Relaxed structures from a DFT study of CH2C(O)CHC(CH)O adsorbed on Mo(111)

They can include metastable forms and reference structures, such as a clean host or a free molecule. Learned potentials proposed many of the starting structures, and made any amorphous part.

A slab (C5H4Mo84O2), relaxed in rev-vdW-DF2 with the first 42 atoms held:
95
Lattice="11.7814 0 0 -5.8907 10.203 0 0 0 25" pbc="T T F"
Mo 9.257 0.486 6
Mo 1.683 1.943 6
Mo 5.891 3.401 6
Mo -1.683 4.859 6
Mo 2.525 6.316 6
Mo 6.732 7.774 6
Mo -0.841 9.231 6
Mo 6.732 0.972 6.909
Mo -0.841 2.429 6.909
Mo 3.366 3.887 6.909
Mo 7.574 5.344 6.909
Mo 0 6.802 6.909
Mo 4.208 8.26 6.909
Mo -3.366 9.717 6.909
Mo 0 0 7.818
Mo 4.208 1.458 7.818
Mo 8.415 2.915 7.818
Mo 0.842 4.373 7.818
Mo 5.049 5.83 7.818
Mo -2.525 7.288 7.818
Mo 1.683 8.745 7.818
Mo 9.257 0.486 8.727
Mo 1.683 1.943 8.727
Mo 5.891 3.401 8.727
Mo -1.683 4.859 8.727
Mo 2.525 6.316 8.727
Mo 6.732 7.774 8.727
Mo -0.841 9.231 8.727
Mo 6.732 0.972 9.636
Mo -0.841 2.429 9.636
Mo 3.366 3.887 9.636
Mo 7.574 5.344 9.636
Mo 0 6.802 9.636
Mo 4.208 8.26 9.636
Mo -3.366 9.717 9.636
Mo 0 0 10.545
Mo 4.208 1.458 10.545
Mo 8.415 2.915 10.545
Mo 0.842 4.373 10.545
Mo 5.049 5.83 10.545
Mo -2.525 7.288 10.545
Mo 1.683 8.745 10.545
Mo 9.252 0.489 11.464
Mo 1.674 1.944 11.472
Mo 5.885 3.408 11.459
Mo -1.678 4.861 11.466
Mo 2.524 6.298 11.472
Mo 6.734 7.785 11.466
Mo -0.845 9.234 11.465
Mo 6.728 0.967 12.374
Mo -0.846 2.424 12.389
Mo 3.357 3.873 12.383
Mo 7.574 5.353 12.373
Mo 0.006 6.788 12.399
Mo 4.197 8.249 12.377
Mo -3.364 9.736 12.42
Mo 11.769 0.016 13.287
Mo 4.19 1.475 13.287
Mo 8.408 2.915 13.284
Mo 0.863 4.336 13.322
Mo 5.051 5.817 13.287
Mo -2.52 7.311 13.298
Mo 1.664 8.741 13.29
Mo 5.886 3.384 14.208
Mo -1.68 4.862 14.236
Mo 6.716 7.829 14.245
Mo 9.266 0.476 14.259
Mo 1.722 1.941 14.322
Mo 2.525 6.322 14.252
Mo -0.851 9.257 14.251
Mo 6.717 0.968 15.003
Mo 7.576 5.365 14.983
Mo 0.006 6.775 15.023
Mo 4.138 8.198 15.003
Mo -0.966 2.452 15.082
Mo -3.327 9.693 15.108
Mo 3.493 3.941 15.171
Mo 8.331 2.937 15.75
Mo 1.656 8.746 15.74
Mo 5.785 10.106 15.743
Mo 0.838 4.311 15.813
Mo 5.147 5.871 15.78
Mo -2.528 7.273 15.752
Mo 4.348 1.432 15.915
C 1.497 1.079 16.499
H 2.315 0.542 17.074
C 1.199 2.369 17.076
O -0.103 2.815 17.065
C 3.563 3.213 17.434
C 4.318 4.465 17.396
C 2.109 3.357 17.548
H 5.362 4.32 17.728
O 4.183 2.053 17.779
H 3.802 5.293 17.917
H 1.727 4.118 18.246

A slab (C5H4Mo84O2), relaxed in rev-vdW-DF2 with the first 42 atoms held:
95
Lattice="11.7814 0 0 -5.8907 10.203 0 0 0 25" pbc="T T F"
Mo 9.257 0.486 6
Mo 1.683 1.943 6
Mo 5.891 3.401 6
Mo -1.683 4.859 6
Mo 2.525 6.316 6
Mo 6.732 7.774 6
Mo -0.841 9.231 6
Mo 6.732 0.972 6.909
Mo -0.841 2.429 6.909
Mo 3.366 3.887 6.909
Mo 7.574 5.344 6.909
Mo 0 6.802 6.909
Mo 4.208 8.26 6.909
Mo -3.366 9.717 6.909
Mo 0 0 7.818
Mo 4.208 1.458 7.818
Mo 8.415 2.915 7.818
Mo 0.842 4.373 7.818
Mo 5.049 5.83 7.818
Mo -2.525 7.288 7.818
Mo 1.683 8.745 7.818
Mo 9.257 0.486 8.727
Mo 1.683 1.943 8.727
Mo 5.891 3.401 8.727
Mo -1.683 4.859 8.727
Mo 2.525 6.316 8.727
Mo 6.732 7.774 8.727
Mo -0.841 9.231 8.727
Mo 6.732 0.972 9.636
Mo -0.841 2.429 9.636
Mo 3.366 3.887 9.636
Mo 7.574 5.344 9.636
Mo 0 6.802 9.636
Mo 4.208 8.26 9.636
Mo -3.366 9.717 9.636
Mo 0 0 10.545
Mo 4.208 1.458 10.545
Mo 8.415 2.915 10.545
Mo 0.842 4.373 10.545
Mo 5.049 5.83 10.545
Mo -2.525 7.288 10.545
Mo 1.683 8.745 10.545
Mo 9.248 0.495 11.474
Mo 1.68 1.946 11.453
Mo 5.9 3.404 11.47
Mo -1.689 4.856 11.476
Mo 2.522 6.319 11.475
Mo 6.735 7.767 11.462
Mo -0.835 9.226 11.469
Mo -3.358 9.712 12.317
Mo 6.736 0.977 12.408
Mo -0.851 2.425 12.351
Mo 3.365 3.885 12.387
Mo 7.592 5.331 12.403
Mo -0.009 6.794 12.42
Mo 4.205 8.258 12.394
Mo 0.001 0.015 13.258
Mo 4.203 1.451 13.268
Mo 8.427 2.913 13.34
Mo 0.817 4.352 13.284
Mo 5.045 5.819 13.298
Mo -2.526 7.301 13.324
Mo 1.675 8.743 13.318
Mo 1.667 1.943 14.144
Mo 9.281 0.477 14.242
Mo 6.707 7.753 14.168
Mo -0.838 9.257 14.234
Mo 5.895 3.368 14.256
Mo -1.659 4.872 14.268
Mo 2.483 6.301 14.253
Mo 3.352 3.864 14.993
Mo 7.592 5.359 15.044
Mo 4.232 8.264 15.021
Mo -3.368 9.719 14.97
Mo 6.71 0.983 15.055
Mo -0.887 2.396 15.107
Mo -0.036 6.792 15.068
Mo 5.051 5.815 15.73
Mo 1.688 8.744 15.746
Mo 8.441 2.907 15.824
Mo -2.64 7.413 15.846
Mo -5.759 10.134 15.825
Mo 4.091 1.469 15.858
Mo 0.897 4.318 15.852
C -3.945 9.15 17.044
C -1.389 2.448 17.433
H -4.774 8.508 17.402
C 1.911 0.314 17.526
O 2.997 1.089 17.496
C 0.056 2.209 17.592
O 0.833 3.285 17.581
C 0.571 0.871 17.809
H 9.776 1.605 17.784
H -1.678 3.414 17.881
H 11.653 0.171 18.297

A slab (C5H4Mo84O2), relaxed in rev-vdW-DF2 with the first 42 atoms held:
95
Lattice="11.7814 0 0 -5.8907 10.203 0 0 0 25" pbc="T T F"
Mo 9.257 0.486 6
Mo 1.683 1.943 6
Mo 5.891 3.401 6
Mo -1.683 4.859 6
Mo 2.525 6.316 6
Mo 6.732 7.774 6
Mo -0.841 9.231 6
Mo 6.732 0.972 6.909
Mo -0.841 2.429 6.909
Mo 3.366 3.887 6.909
Mo 7.574 5.344 6.909
Mo 0 6.802 6.909
Mo 4.208 8.26 6.909
Mo -3.366 9.717 6.909
Mo 0 0 7.818
Mo 4.208 1.458 7.818
Mo 8.415 2.915 7.818
Mo 0.842 4.373 7.818
Mo 5.049 5.83 7.818
Mo -2.525 7.288 7.818
Mo 1.683 8.745 7.818
Mo 9.257 0.486 8.727
Mo 1.683 1.943 8.727
Mo 5.891 3.401 8.727
Mo -1.683 4.859 8.727
Mo 2.525 6.316 8.727
Mo 6.732 7.774 8.727
Mo -0.841 9.231 8.727
Mo 6.732 0.972 9.636
Mo -0.841 2.429 9.636
Mo 3.366 3.887 9.636
Mo 7.574 5.344 9.636
Mo 0 6.802 9.636
Mo 4.208 8.26 9.636
Mo -3.366 9.717 9.636
Mo 0 0 10.545
Mo 4.208 1.458 10.545
Mo 8.415 2.915 10.545
Mo 0.842 4.373 10.545
Mo 5.049 5.83 10.545
Mo -2.525 7.288 10.545
Mo 1.683 8.745 10.545
Mo 9.262 0.492 11.466
Mo 1.685 1.942 11.459
Mo 5.891 3.398 11.467
Mo -1.683 4.864 11.47
Mo 2.519 6.317 11.461
Mo 6.733 7.77 11.472
Mo -0.849 9.229 11.466
Mo 3.365 3.878 12.347
Mo 6.729 0.969 12.389
Mo -0.835 2.44 12.401
Mo 7.564 5.346 12.403
Mo -0.013 6.8 12.364
Mo 4.202 8.26 12.398
Mo -3.363 9.703 12.384
Mo 4.207 1.466 13.299
Mo 8.416 2.919 13.307
Mo 0.852 4.373 13.293
Mo 5.029 5.812 13.288
Mo -2.51 7.281 13.313
Mo 1.659 8.749 13.263
Mo 5.874 10.197 13.299
Mo 9.235 0.489 14.241
Mo 1.676 1.92 14.21
Mo 5.871 3.441 14.245
Mo 2.514 6.32 14.162
Mo -1.656 4.862 14.256
Mo 6.708 7.732 14.269
Mo -0.815 9.233 14.264
Mo 6.727 0.992 15.022
Mo -0.811 2.461 15.035
Mo 3.341 3.861 15.041
Mo 7.572 5.339 15.046
Mo 4.176 8.283 15.023
Mo -3.373 9.705 15.003
Mo 0.044 6.773 15.088
Mo 8.423 2.92 15.745
Mo -5.878 10.202 15.737
Mo 4.198 1.387 15.754
Mo -2.569 7.312 15.757
Mo 0.892 4.358 15.89
Mo 4.976 5.867 15.872
Mo 1.673 8.865 15.86
O 2.718 3.99 17.088
C 0.645 6.067 17.139
C 1.808 6.851 17.429
C 3.171 6.34 17.541
C 3.554 4.967 17.559
H -0.242 6.373 17.725
O 1.687 8.156 17.73
C 4.91 4.648 17.843
H 5.213 3.6 17.863
H 3.822 7.023 18.1
H 5.451 5.309 18.529

A slab (C5H4Mo84O2), relaxed in rev-vdW-DF2 with the first 42 atoms held:
95
Lattice="11.7814 0 0 -5.8907 10.203 0 0 0 25" pbc="T T F"
Mo 9.257 0.486 6
Mo 1.683 1.943 6
Mo 5.891 3.401 6
Mo -1.683 4.859 6
Mo 2.525 6.316 6
Mo 6.732 7.774 6
Mo -0.841 9.231 6
Mo 6.732 0.972 6.909
Mo -0.841 2.429 6.909
Mo 3.366 3.887 6.909
Mo 7.574 5.344 6.909
Mo 0 6.802 6.909
Mo 4.208 8.26 6.909
Mo -3.366 9.717 6.909
Mo 0 0 7.818
Mo 4.208 1.458 7.818
Mo 8.415 2.915 7.818
Mo 0.842 4.373 7.818
Mo 5.049 5.83 7.818
Mo -2.525 7.288 7.818
Mo 1.683 8.745 7.818
Mo 9.257 0.486 8.727
Mo 1.683 1.943 8.727
Mo 5.891 3.401 8.727
Mo -1.683 4.859 8.727
Mo 2.525 6.316 8.727
Mo 6.732 7.774 8.727
Mo -0.841 9.231 8.727
Mo 6.732 0.972 9.636
Mo -0.841 2.429 9.636
Mo 3.366 3.887 9.636
Mo 7.574 5.344 9.636
Mo 0 6.802 9.636
Mo 4.208 8.26 9.636
Mo -3.366 9.717 9.636
Mo 0 0 10.545
Mo 4.208 1.458 10.545
Mo 8.415 2.915 10.545
Mo 0.842 4.373 10.545
Mo 5.049 5.83 10.545
Mo -2.525 7.288 10.545
Mo 1.683 8.745 10.545
Mo 9.256 0.488 11.466
Mo 1.681 1.931 11.464
Mo 5.886 3.403 11.452
Mo -1.684 4.853 11.467
Mo 2.525 6.31 11.466
Mo 6.736 7.784 11.466
Mo -0.848 9.229 11.474
Mo 6.737 0.96 12.378
Mo -0.831 2.422 12.354
Mo 3.354 3.876 12.391
Mo 7.577 5.35 12.382
Mo -0.007 6.788 12.391
Mo 4.204 8.25 12.396
Mo -3.378 9.709 12.403
Mo -0.008 0.026 13.292
Mo 4.194 1.444 13.3
Mo 8.416 2.913 13.295
Mo 0.836 4.332 13.288
Mo 5.053 5.852 13.281
Mo -2.533 7.297 13.312
Mo 1.672 8.73 13.299
Mo 9.258 0.457 14.228
Mo 5.895 3.396 14.189
Mo -1.657 4.85 14.248
Mo 1.657 1.962 14.264
Mo 2.468 6.271 14.261
Mo 6.71 7.83 14.284
Mo -0.855 9.236 14.265
Mo 6.731 0.968 15.01
Mo 3.463 3.981 15.031
Mo 7.566 5.328 14.998
Mo -0.008 6.769 15.031
Mo 4.163 8.243 15.022
Mo -0.979 2.471 15.138
Mo -3.358 9.642 15.134
Mo 1.664 8.708 15.745
Mo 11.715 0.044 15.794
Mo 4.283 1.417 15.771
Mo 8.315 2.928 15.792
Mo 5.077 5.857 15.757
Mo -2.52 7.208 15.766
Mo 0.772 4.277 16.015
C 2.244 2.652 16.272
C 1.796 1.408 16.915
H 3.087 3.152 16.914
O 2.791 0.478 17.091
C 10.036 2.492 17.372
C -0.294 2.591 17.45
C 0.521 1.342 17.561
H 9.63 1.536 17.736
H 9.551 3.385 17.819
O 0.235 3.795 17.838
H 0.404 0.699 18.444

A slab (C5H4Mo84O2), relaxed in rev-vdW-DF2 with the first 42 atoms held:
95
Lattice="11.7814 0 0 -5.8907 10.203 0 0 0 25" pbc="T T F"
Mo 9.257 0.486 6
Mo 1.683 1.943 6
Mo 5.891 3.401 6
Mo -1.683 4.859 6
Mo 2.525 6.316 6
Mo 6.732 7.774 6
Mo -0.841 9.231 6
Mo 6.732 0.972 6.909
Mo -0.841 2.429 6.909
Mo 3.366 3.887 6.909
Mo 7.574 5.344 6.909
Mo 0 6.802 6.909
Mo 4.208 8.26 6.909
Mo -3.366 9.717 6.909
Mo 0 0 7.818
Mo 4.208 1.458 7.818
Mo 8.415 2.915 7.818
Mo 0.842 4.373 7.818
Mo 5.049 5.83 7.818
Mo -2.525 7.288 7.818
Mo 1.683 8.745 7.818
Mo 9.257 0.486 8.727
Mo 1.683 1.943 8.727
Mo 5.891 3.401 8.727
Mo -1.683 4.859 8.727
Mo 2.525 6.316 8.727
Mo 6.732 7.774 8.727
Mo -0.841 9.231 8.727
Mo 6.732 0.972 9.636
Mo -0.841 2.429 9.636
Mo 3.366 3.887 9.636
Mo 7.574 5.344 9.636
Mo 0 6.802 9.636
Mo 4.208 8.26 9.636
Mo -3.366 9.717 9.636
Mo 0 0 10.545
Mo 4.208 1.458 10.545
Mo 8.415 2.915 10.545
Mo 0.842 4.373 10.545
Mo 5.049 5.83 10.545
Mo -2.525 7.288 10.545
Mo 1.683 8.745 10.545
Mo 9.245 0.493 11.467
Mo 1.681 1.943 11.459
Mo 5.894 3.396 11.468
Mo -1.677 4.855 11.473
Mo 2.525 6.326 11.46
Mo 6.747 7.77 11.464
Mo -0.851 9.235 11.479
Mo 3.374 3.899 12.324
Mo 6.715 0.973 12.415
Mo -0.852 2.419 12.401
Mo 7.587 5.341 12.386
Mo -0.007 6.793 12.41
Mo 4.207 8.272 12.378
Mo -3.365 9.709 12.364
Mo 4.169 1.445 13.33
Mo 8.434 2.901 13.317
Mo 0.845 4.375 13.314
Mo 5.049 5.834 13.285
Mo -2.523 7.297 13.316
Mo 1.659 8.759 13.313
Mo 5.892 10.197 13.265
Mo 1.672 1.907 14.091
Mo 5.895 3.386 14.229
Mo 2.509 6.348 14.212
Mo 6.712 7.788 14.212
Mo 9.275 0.493 14.258
Mo -1.645 4.826 14.265
Mo -0.86 9.245 14.264
Mo 3.374 3.941 14.988
Mo 7.585 5.341 15.007
Mo 4.198 8.266 15.009
Mo 6.669 0.989 15.058
Mo -0.8 2.401 15.116
Mo 0.009 6.781 15.054
Mo -3.419 9.637 15.164
Mo 5.094 5.877 15.736
Mo 1.673 8.773 15.749
Mo 8.404 2.908 15.761
Mo 0.983 4.349 15.822
Mo -2.529 7.223 15.791
Mo 3.972 1.632 15.88
Mo 5.781 10.101 15.903
O 0.708 2.475 16.882
C 2.877 3.399 17.054
C 1.989 2.274 17.281
C -3.322 8.714 17.378
C -4.126 9.935 17.461
C 2.499 0.992 17.604
H -3.909 7.834 17.707
O -5.444 9.868 17.773
H 3.474 3.766 17.901
H -2.345 8.803 17.886
H 3.417 0.968 18.219
